Relaxed structures: Fm-3m YB12(110) on Fm-3m TiN(100)

2 cells of YB12(110) on 9 of TiN(100), with [1-12] along [011]; the film is strained by +3.9% and −2.1% in the plane and +0.2% along its normal. The learned potential PET-MAD placed the film on the substrate, for up to three pairs of terminations. DFT then relaxed up to 6 Å on each side of the interface, with the rest of the substrate held and the rest of the film rigid, and the same atoms of each slab alone.

The strained slab of Fm-3m YB12(110) alone (96 B and 8 Y atoms), relaxed in r2SCAN+rVV10:
104
Lattice="-8.9787 0 0 -2.9929 -8.9787 0 0 0 23.04" pbc="T T F"
Y -4.15 -8.254 6.69
Y -7.143 -3.765 6.69
B -8.93 -7.6 6.878
B -2.24 -4.609 6.949
B -2.944 -3.111 6.878
B -5.233 -0.12 6.949
B -2.797 -6.136 7.366
B -5.79 -1.647 7.366
B -6.565 -8.919 7.468
B -8.846 -6.043 7.462
B -5.875 -5.715 7.512
B -9.558 -4.43 7.468
B -2.86 -1.554 7.462
B -8.867 -1.226 7.512
B -10.588 -7.349 7.599
B -4.602 -2.859 7.599
B -6.052 -7.36 8.247
B -4.33 -6.127 8.231
B -9.045 -2.87 8.247
B -7.323 -1.638 8.231
B -11.071 -8.917 8.419
B -7.322 -6.042 8.377
B -10.38 -5.725 8.368
B -5.085 -4.428 8.419
B -1.336 -1.553 8.377
B -4.394 -1.236 8.368
B -6.703 -4.502 9.194
B -0.717 -0.013 9.194
B -4.651 -7.516 9.271
B -7.644 -3.027 9.271
Y -8.698 -8.167 9.392
Y -2.713 -3.678 9.392
B -6.198 -7.418 10.142
B -7.29 -5.963 10.15
B -4.244 -5.959 10.114
B -10.294 -5.828 10.116
B -9.191 -2.929 10.142
B -7.237 -1.469 10.114
B -1.304 -1.474 10.15
B -4.309 -1.339 10.116
B -11.172 -8.899 10.181
B -5.186 -4.41 10.181
B -6.693 -8.87 11.008
B -10.71 -7.396 11.013
B -8.744 -5.941 11.017
B -2.817 -5.935 11.016
B -9.686 -4.381 11.008
B -4.724 -2.906 11.013
B -2.758 -1.452 11.017
B -5.81 -1.445 11.016
B -5.782 -5.869 11.071
B -8.775 -1.379 11.071
B -8.246 -8.919 11.934
Y -4.227 -8.185 11.935
B -9.183 -7.454 11.933
B -2.26 -4.43 11.934
Y -7.22 -3.696 11.935
B -3.197 -2.965 11.933
B -6.648 -8.882 12.777
B -10.698 -7.417 12.826
B -8.73 -5.968 12.833
B -2.823 -5.978 12.787
B -5.772 -5.867 12.823
B -9.641 -4.392 12.777
B -4.712 -2.927 12.826
B -5.816 -1.488 12.787
B -2.744 -1.478 12.833
B -8.765 -1.377 12.823
B -10.31 -5.793 13.605
B -4.325 -1.303 13.605
B -11.127 -8.896 13.692
B -6.156 -7.434 13.657
B -7.279 -6.023 13.719
B -4.251 -5.999 13.705
B -5.141 -4.406 13.692
B -9.149 -2.944 13.657
B -7.244 -1.51 13.705
B -1.294 -1.534 13.719
Y -8.691 -8.168 14.509
Y -2.705 -3.678 14.509
B -4.655 -7.558 14.6
B -7.647 -3.068 14.6
B -6.698 -4.528 14.719
B -0.712 -0.038 14.719
B -10.407 -5.716 15.328
B -4.421 -1.227 15.328
B -11.04 -8.789 15.495
B -5.054 -4.299 15.495
B -6.059 -7.368 15.604
B -4.412 -6.16 15.631
B -7.453 -6.038 15.55
B -9.052 -2.878 15.604
B -7.405 -1.671 15.631
B -1.468 -1.549 15.55
B -9.378 -4.509 16.044
B -3.393 -0.02 16.044
B -2.851 -6.36 16.053
B -5.982 -5.569 16.053
B -5.844 -1.87 16.053
B -8.975 -1.08 16.053
B -10.425 -7.234 16.209
B -9.036 -6.168 16.235
B -4.439 -2.745 16.209
B -3.05 -1.679 16.235
